Relaxed structures: amorphous W51Y20Al17Ta12

A learned potential made each cell by melting and quenching, and DFT then relaxed it at 0 K.

A cell of the glass, with its volume free (Al17Ta12W50Y19), relaxed in r2SCAN:
98
Lattice="12.3419 0 0 0 12.3419 0 0 0 12.3419" pbc="T T T"
Y 7.061 0.881 0.195
Ta 11.379 11.033 0.193
W 6.544 3.875 0.352
W 8.627 5.492 0.545
W 3.231 7.319 0.554
W 10.817 8.383 0.635
Al 8.504 10.391 0.678
Y 2.084 12.018 0.698
W 12.068 1.616 0.828
W 5.872 6.293 0.908
Ta 1.437 4.629 1.118
Al 5.002 11.351 1.1
W 5.698 8.792 1.342
W 4.238 1.667 1.407
Ta 9.194 3.041 1.407
W 11.206 5.771 1.468
W 9.633 0.413 1.927
W 1.067 7.377 2.086
W 3.086 9.537 2.079
Ta 4.105 4.29 2.229
W 8.631 7.948 2.168
W 1.895 2.241 2.447
W 0.397 9.938 2.458
Al 7.064 4.827 2.746
W 11.534 3.091 2.789
W 10.132 10.278 2.807
W 11.987 0.081 2.997
Ta 3.826 6.982 3.25
Y 6.574 2.071 3.357
W 9.515 5.695 3.372
Y 7.109 10.755 3.431
W 6.547 7.33 3.54
W 4.444 12.273 3.549
W 11.246 7.826 3.573
Al 1.982 11.525 3.905
Al 9.188 3.191 4.227
Y 0.776 5.191 4.153
W 4.287 9.688 4.33
W 1.827 8.624 4.491
Ta 3.496 2.287 4.57
Al 0.706 1.923 4.791
W 5.139 4.588 4.771
Y 9.652 0.317 5.028
Al 11.774 10.201 5.065
Ta 7.695 5.312 5.33
Y 8.797 8.656 5.382
W 5.899 0.423 5.791
Al 10.311 6.163 5.884
Ta 5.358 7.325 5.902
W 0.039 7.654 5.977
W 7.37 2.656 6.195
Y 11.125 3.429 6.396
Y 2.89 5.465 6.395
Al 5.603 9.975 6.588
Y 3.217 11.863 6.703
Y 0.124 0.103 7.04
Ta 4.545 2.452 6.995
Ta 2.969 8.647 7.046
Al 7.845 11.228 7.056
Al 1.776 2.766 7.412
Ta 5.842 4.784 7.393
W 10.304 10.455 7.552
W 0.444 9.419 7.711
Al 10.384 7.913 8.105
Y 8.657 4.982 8.222
Y 9.477 1.146 8.3
Y 0.418 6.11 8.344
W 5.668 11.906 8.507
Al 4.443 6.765 8.582
Y 7.336 8.253 8.625
W 4.604 9.52 9.134
W 3.749 4.088 9.16
Y 6.661 2.287 9.257
Al 11.018 3.72 9.334
W 3.229 1.63 9.491
Y 2.039 10.979 9.74
W 11.156 11.197 9.749
W 7.966 11.606 9.824
Y 0.17 1.399 10.092
W 2.533 7.87 10.174
W 12.036 8.679 10.242
W 1.245 4.261 10.404
W 6.17 5.155 10.374
Y 10.173 6.343 10.598
W 9.438 9.57 10.654
W 4.676 12.267 10.83
W 5.206 7.553 11.002
W 8.912 3.509 11.109
W 6.4 10.137 11.148
Al 4.809 2.657 11.312
Ta 9.846 0.875 11.574
Al 3.683 5.124 11.646
W 0.686 6.559 11.688
Al 3.772 9.763 11.759
W 2.292 2.483 11.915
W 7.758 7.888 11.93
W 11.434 3.81 11.968
W 1.213 9.217 12.306

A cell of the glass, with its volume free (Al17Ta12W52Y21), relaxed in r2SCAN:
102
Lattice="12.5476 0 0 0 12.5476 0 0 0 12.5476" pbc="T T T"
Ta 8.051 3.492 0.331
Y 3.452 8.207 0.401
W 5.415 10.772 0.438
W 1.149 2.332 0.545
W 6.324 1.396 0.648
W 8.119 9.431 0.832
Al 0.475 7.155 0.877
W 10.717 8.679 1.011
W 9.273 1.305 1.105
W 10.104 11.37 1.247
Y 2.727 5.157 1.327
Y 11.371 4.441 1.459
W 6.147 4.985 1.524
W 6.321 7.704 1.486
W 3.944 2.468 1.581
Ta 0.789 9.837 1.563
W 11.883 1.11 2.025
W 7.48 11.864 1.978
W 4.697 12.441 2.242
W 2.026 0.041 2.35
W 3.303 9.994 2.576
Y 8.888 6.424 2.687
W 6.591 1.995 3.024
Al 9.053 3.232 3.028
W 1.483 2.757 3.058
Al 4.397 7.086 3.138
W 1.93 7.731 3.134
Ta 5.831 9.853 3.19
W 11.823 11.342 3.166
Al 4.647 4.133 3.493
Al 0.631 5.342 3.645
Y 9.444 0.364 4.014
Y 11.742 8.027 3.953
Y 8.815 9.651 4.027
Ta 3.825 1.745 4.315
Al 6.681 7.517 4.271
Al 1.375 10.236 4.427
Al 11.755 2.185 4.52
W 6.342 12.149 4.548
W 1.093 0.386 4.762
W 2.991 5.604 4.837
W 3.696 11.64 4.84
Y 7.007 4.267 5.121
Y 10.654 4.788 5.29
Ta 1.427 3.45 5.652
Y 3.524 8.679 5.731
Al 5.336 6.403 6.148
W 8.399 6.838 6.073
W 6.29 9.595 6.154
W 5.696 1.362 6.321
W 0.821 6.199 6.292
Y 11.338 10.727 6.27
Y 8.837 1.894 6.465
W 7.872 11.536 6.594
W 4.195 3.772 6.693
Ta 2.83 1.217 6.847
Ta 10.941 7.36 6.922
W 1.959 11.208 7.041
W 3.055 6.115 7.448
Al 0.912 8.761 7.404
Y 12.266 0.989 7.547
Ta 8.751 8.966 7.504
W 4.669 11.655 7.496
Al 8.499 4.715 7.738
W 6.437 3.066 8.139
Y 11.393 4.124 8.522
W 6.923 0.393 8.606
Y 1.741 3.783 8.57
Y 6.381 7.068 8.8
Ta 9.554 11.301 8.838
W 0.116 6.703 8.922
Ta 6.635 10.232 8.953
Ta 4.295 1.809 9.129
W 11.225 9.02 9.059
W 9.628 6.643 9.22
Y 3.454 9.312 9.234
Al 4.524 4.604 9.385
W 0.4 10.959 9.4
W 2.528 12.438 9.455
Y 9.19 2.095 9.678
Al 7.372 4.556 10.192
W 8.693 8.933 10.339
W 0.702 1.61 10.489
W 5.07 11.798 10.452
Y 2.415 6.399 10.616
W 11.187 0.034 10.669
Al 6.472 1.84 10.665
Al 10.104 4.595 11.18
W 11.398 7.099 11.217
W 2.808 3.218 11.254
Al 0.282 4.419 11.335
W 6.234 8.977 11.379
W 0.717 9.066 11.377
Y 8.078 11.875 11.445
W 10.843 10.126 11.52
Al 5.371 6.32 11.716
W 11.11 2.223 12.019
W 5.223 3.679 12.039
Ta 3.389 0.796 12.074
Y 8.331 6.61 12.118
W 2.682 10.826 12.137
W 0.443 12.158 12.535

A cell of the glass, with its volume free (Al17Ta12W50Y19), relaxed in r2SCAN:
98
Lattice="12.3725 0 0 0 12.3725 0 0 0 12.3725" pbc="T T T"
Y 8.05 0.663 0.133
Al 10.948 8.384 0.116
Al 9.289 10.271 0.189
W 2.133 2.127 0.409
Y 4.411 4.703 0.37
Y 12.116 11.249 0.476
Al 2.403 9.976 0.569
Y 11.475 2.487 0.966
W 0.862 7.844 1.111
W 4.933 12.333 1.284
Al 6.524 2.645 1.736
Al 6.619 6.488 1.771
Y 6.924 9.626 1.819
Y 3.723 7.582 1.911
W 2.173 12.331 1.931
Y 10.829 6.221 2.082
W 3.982 2.262 2.319
Y 1.616 4.56 2.558
W 10.86 9.326 2.721
Al 8.958 1.671 2.787
W 9.328 11.406 2.752
W 1.091 9.76 2.937
W 4.009 10.412 2.974
Ta 11.657 0.201 3.282
W 5.291 4.703 3.298
W 6.761 12.301 3.281
Ta 1.554 1.788 3.709
Al 0.957 7.23 3.708
Y 8.522 4.38 3.842
Y 8.515 7.63 4.03
W 4.193 0.312 4.188
Al 11.387 2.871 4.156
W 5.509 7.548 4.339
Ta 6.497 2.374 4.453
W 1.694 11.605 4.745
W 3.92 3.025 4.838
W 3.309 5.744 4.781
W 3.235 8.533 4.856
Ta 5.907 10.272 4.851
Ta 11.364 5.49 5.111
W 8.725 10.347 5.061
W 11.188 8.091 5.218
W 11.301 10.744 5.279
Y 9.087 0.915 5.61
W 6.111 5.108 5.728
Ta 1.375 3.688 5.876
Al 1.091 9.327 5.914
W 12.223 0.995 6.042
W 1.255 6.427 6.21
W 2.737 1.188 6.37
Ta 8.801 5.787 6.75
W 6.908 7.586 6.776
W 3.315 11.038 6.804
Y 5.836 0.62 6.912
W 4.827 9.015 6.862
W 7.356 3.298 7.065
W 4.23 6.352 7.054
W 9.449 8.718 7.058
Y 10.79 3.357 7.379
Ta 3.986 3.508 7.564
W 10.198 11.407 7.742
W 0.839 11.754 7.753
Al 11.888 9.378 7.911
Y 7.292 10.335 8.063
W 1.215 2.171 8.215
Y 11.417 6.508 8.211
W 1.742 4.844 8.448
Y 2.372 8.093 8.394
W 6.254 5.393 8.607
Ta 8.332 1.467 8.832
W 3.614 0.793 9.055
Al 8.644 4.443 9.147
W 11.108 0.979 9.233
Al 5.428 8.018 9.208
W 8.116 7.246 9.333
W 4.473 10.589 9.266
W 5.945 2.813 9.481
W 4.007 5.619 9.824
W 9.87 9.009 9.887
Ta 1.997 10.547 9.943
W 11.66 10.99 10.014
Al 8.98 11.538 10.14
Ta 6.13 0.021 10.295
W 2.974 2.962 10.338
Al 0.058 3.285 10.303
W 1.04 0.732 10.53
Al 9.851 2.812 10.754
Al 0.425 8.421 10.776
W 7.288 9.434 10.949
Y 10.623 5.776 11.077
W 3.388 7.893 11.235
Y 1.482 5.577 11.517
W 5.905 7.244 11.619
W 3.222 12.35 11.624
W 5.046 1.943 11.809
Y 7.539 4.407 11.86
Ta 4.837 9.979 11.868
Al 8.522 7.439 12.317

A cell of the glass, with its volume free (Al17Ta12W52Y21), relaxed in r2SCAN:
102
Lattice="12.5867 0 0 0 12.5867 0 0 0 12.5867" pbc="T T T"
Y 6.712 4.609 0.104
Y 1.408 12.029 0.122
W 2.641 7.31 0.266
W 12.404 2.485 0.363
Y 4.627 1.665 0.731
Ta 1.237 4.78 0.69
W 12.58 7.299 1.009
W 7.673 7.243 1.13
Al 6.894 11.901 1.29
W 11.377 10.076 1.394
W 3.713 4.748 1.704
Al 2.007 2.366 1.847
W 10.417 2.71 1.92
W 1.425 9.367 1.909
Al 8.428 9.731 2.094
W 12.407 0.584 2.245
W 10.048 7.562 2.159
W 9.832 12.143 2.175
Al 5.45 6.666 2.53
Y 4.888 9.608 2.452
Ta 11.572 5.135 2.597
W 8.587 5.115 2.746
Y 7.869 1.853 2.939
W 2.741 7.164 2.887
Al 5.938 4.095 3.149
Al 5.376 0.057 3.279
Y 2.386 12.125 3.357
W 1.564 4.922 3.451
W 12.37 7.822 3.685
W 0.19 2.858 3.817
W 12.276 10.838 3.855
W 10.183 9.462 4.137
W 10.797 0.839 4.236
Y 3.6 2.372 4.301
W 10.16 3.548 4.456
W 9.999 6.518 4.497
Y 7.392 8 4.551
W 1.949 9.452 4.563
Al 3.986 5.339 4.667
Y 7.872 11.429 4.684
W 4.176 8.06 5.012
Al 6.409 1.407 5.343
W 1.657 6.878 5.376
Ta 12.033 5.255 5.721
Y 7.676 4.297 5.756
Y 4.352 11.115 5.776
W 10.592 11.471 6.033
W 9.085 1.526 6.129
W 12.121 2.144 6.13
W 1.88 4.144 6.232
W 11.885 8.326 6.378
Al 5.915 6.348 6.49
W 9.319 9.212 6.804
Y 0.799 11.602 6.754
Al 9.607 6.392 7.018
Y 4.967 3.609 7.087
W 3.498 6.296 7.265
Ta 2.233 8.932 7.258
W 10.212 3.646 7.422
W 4.902 8.418 7.604
Ta 6.71 10.133 7.669
Ta 8.623 12.019 7.796
Y 5.724 0.564 7.978
Y 2.355 1.508 7.973
W 1.057 6.334 7.987
Al 10.999 0.943 8.099
W 7.523 7.577 8.208
W 0.353 3.677 8.356
Al 11.051 10.596 8.503
W 8.377 2.085 8.722
W 11.29 5.764 8.923
Al 3.927 10.603 8.946
W 2.873 4.502 9.117
W 0.288 8.607 9.097
Ta 8.47 4.964 9.152
W 10.047 7.965 9.206
Ta 5.493 6.028 9.506
W 1.361 10.869 9.8
Ta 8.523 9.872 9.941
Ta 3.088 7.73 9.956
W 5.822 8.885 10.05
W 0.094 0.531 10.207
W 9.822 12.513 10.224
Y 5.284 2.857 10.258
Y 10.909 2.977 10.386
Al 3.295 0.331 10.574
Ta 0.953 5.745 10.699
Y 6.497 12.015 10.716
Al 7.752 7.123 10.944
Ta 1.761 2.831 10.988
Al 11.654 7.558 11.146
W 11.491 10.401 11.068
W 3.699 5.147 11.606
Al 1.126 9.07 11.703
Y 3.854 10.19 12.045
Y 8.403 1.755 12.175
W 5.203 7.318 12.231
W 9.617 8.628 12.303
W 11.132 0.278 12.437
Y 10.103 5.434 12.382
W 6.895 9.427 12.393
W 9.031 11.189 12.441

A cell of the glass, with its volume free (Al17Ta12W50Y19), relaxed in r2SCAN:
98
Lattice="12.4001 0 0 0 12.4001 0 0 0 12.4001" pbc="T T T"
W 9.442 10.709 0.017
W 11.095 0.822 0.07
Al 1.69 5.354 0.161
Al 2.804 2.005 0.384
W 6.137 6.786 0.539
Ta 12.284 10.727 0.639
W 0.592 7.772 0.691
W 8.907 5.998 0.843
W 2.75 11.784 0.896
W 8.675 1.234 1.025
W 10.313 8.388 1.043
W 7.178 9.187 1.028
W 5.681 1.277 1.407
W 6.927 3.875 1.522
W 0.757 0.939 1.634
Ta 11.62 5.186 1.619
W 2.453 9.362 1.645
W 5.042 11.107 1.939
W 11.177 2.442 2.247
W 1.439 3.531 2.33
W 7.65 11.576 2.371
W 4.787 8.48 2.481
W 9.241 4.068 2.735
Y 3.823 5.651 2.734
W 12.312 8.694 2.931
W 3.103 1.16 3.026
Y 10.614 11.8 2.959
Ta 8.954 9.215 3.133
Al 1.017 11.22 3.172
Al 7.601 1.685 3.29
Y 7.084 6.605 3.347
W 5.002 2.77 3.506
W 10.336 6.734 3.452
W 0.815 6.015 3.665
Al 2.343 8.222 4.002
W 5.619 0.179 4.126
W 6.383 9.766 4.052
W 0.631 1.51 4.324
W 11.653 4.077 4.379
Al 7.365 3.841 4.459
Y 3.403 10.798 4.721
W 2.228 3.705 4.796
Al 8.273 11.409 5.132
Y 9.91 1.91 5.202
W 4.765 7.972 5.217
W 9.503 5.355 5.417
W 2.495 6.251 5.636
Y 11.929 8.207 5.831
Y 5.152 4.747 5.923
Y 8.197 8.301 5.994
Y 12.318 11.616 6.29
Y 3.209 1.367 6.36
Y 6.69 1.582 6.458
W 0.114 5.307 6.464
Ta 0.3 2.638 6.846
W 2.805 8.848 6.879
Y 5.802 11.015 6.982
Ta 8.057 3.808 7.068
Al 2.448 4.264 7.581
W 10.502 4.027 7.688
Al 5.607 8.329 7.762
Al 4.03 6.456 7.871
W 1.409 6.934 8.038
W 9.961 1.395 8.077
Y 9.523 10.547 8.298
Y 7.746 6.316 8.526
Y 2.761 11.319 8.632
Al 0.62 0.792 8.701
W 0.395 9.377 8.692
Ta 11.019 7.113 8.782
Y 5.262 3.505 9.141
Al 7.063 0.473 9.29
Al 0.222 4.818 9.422
W 8.399 2.84 9.561
Ta 3.431 8.572 9.56
Ta 11.337 2.357 10.04
W 2.911 5.511 10.043
Ta 2.093 2.858 10.069
W 9.773 5.003 10.172
Y 6.945 9.589 10.16
Ta 11.554 11.507 10.238
Ta 5.327 6.804 10.394
W 1.063 7.319 10.545
Al 9.163 0.467 10.737
Y 4.437 0.392 10.877
W 11.295 8.971 10.959
W 8.796 7.497 11.234
Al 1.188 0.485 11.319
Al 7.285 4.877 11.293
Ta 1.799 9.926 11.327
W 11.354 6.226 11.613
W 6.956 2.12 11.692
W 4.64 9.629 12.09
W 0.303 3.146 12.233
Al 6.841 11.729 12.218
W 9.668 3.439 12.263
Y 4.483 4.198 12.264
W 3.385 7.371 12.302

A cell of the glass, with its volume free (Al17Ta12W52Y21), relaxed in r2SCAN:
102
Lattice="12.5663 0 0 0 12.5663 0 0 0 12.5663" pbc="T T T"
W 4.543 0.562 0.152
Y 9.665 1.57 0.412
W 6.733 4.447 0.394
W 4.754 6.077 0.565
W 0.066 5.978 0.684
Y 1.189 1.245 0.933
W 7.435 9.499 0.907
W 4.009 3.14 1.502
Y 2.755 10.546 1.53
W 11.875 3.874 1.587
Ta 6.461 1.866 1.773
W 2.01 4.675 1.838
Ta 7.703 6.93 1.9
Al 5.632 11.279 1.919
Al 11.251 11.637 1.888
W 2.926 7.144 2.136
Y 0.109 8.88 2.078
W 8.674 3.928 2.161
W 8.306 11.897 2.29
Al 9.652 9.343 2.367
Ta 10.55 6.435 2.62
W 3.749 0.565 2.668
Ta 5.666 5.002 2.826
Al 11.512 1.427 2.928
W 5.184 8.363 2.864
W 8.899 1.703 3.575
W 7.064 9.908 3.829
Al 6.149 0.385 3.982
Al 10.886 3.951 3.956
W 4.213 10.692 4.121
Ta 4.311 2.886 4.216
W 8.436 5.36 4.189
Y 0.666 6.012 4.162
W 2.364 8.762 4.167
Y 1.307 2.679 4.296
Y 0.923 11.775 4.259
Al 8.864 7.993 4.396
Ta 3.767 6.097 4.58
W 11.517 8.27 4.643
Ta 6.962 3.234 4.809
W 6.381 6.895 4.875
Y 9.852 10.983 4.918
W 3.515 0.341 5.382
W 10.995 1.442 5.506
W 8.117 0.64 5.788
W 10.381 6.237 5.834
W 4.791 8.673 5.831
W 9.423 3.42 5.998
W 5.833 11.289 6.05
W 12.114 4.17 6.327
Al 0.544 9.662 6.275
W 5.648 1.512 6.451
W 2.264 7.613 6.575
W 2.293 4.838 6.692
W 3.053 10.355 6.779
W 5.309 4.083 6.859
Al 7.731 5.491 6.937
Y 7.669 8.938 6.973
Al 10.705 8.935 7.084
W 3.117 2.334 7.223
W 11.588 11.754 7.237
W 4.773 6.559 7.503
Ta 12.448 6.656 7.492
W 1.517 12.302 7.485
Ta 0.315 2.02 7.551
W 9.807 1.024 7.818
W 7.744 2.721 7.754
W 4.154 0.014 8.059
Ta 7.177 12.186 8.116
Y 10.502 4.499 8.658
W 5.352 10.268 8.678
W 9.645 10.786 8.759
W 3.59 8.527 8.903
W 1.031 4.178 8.972
Al 5.457 2.163 9.104
Ta 3.791 4.317 9.125
W 2.071 6.525 9.077
Y 0.107 9.403 9.273
Y 9.42 7.594 9.353
Al 6.293 7.886 9.466
Y 6.929 4.886 9.854
Y 11.768 0.504 10.099
Al 9.176 2.628 10.167
W 8.496 0.192 10.258
Y 2.501 1.738 10.304
W 7.564 10.117 10.293
Y 2.663 11.18 10.352
W 5.511 12.387 10.407
Al 12.305 6.203 10.466
W 4.362 6.517 10.591
Al 12.368 3.53 11.411
Al 6.973 1.991 11.55
W 4.708 3.258 11.607
Ta 2.427 4.83 11.77
W 7.217 7.28 11.891
Y 1.894 7.956 11.869
Y 4.979 9.371 11.86
Y 9.874 10.834 11.995
Y 9.678 5.051 12.142
Al 0.267 10.838 12.229
Y 10.425 7.952 12.375
W 7.119 12.014 12.496
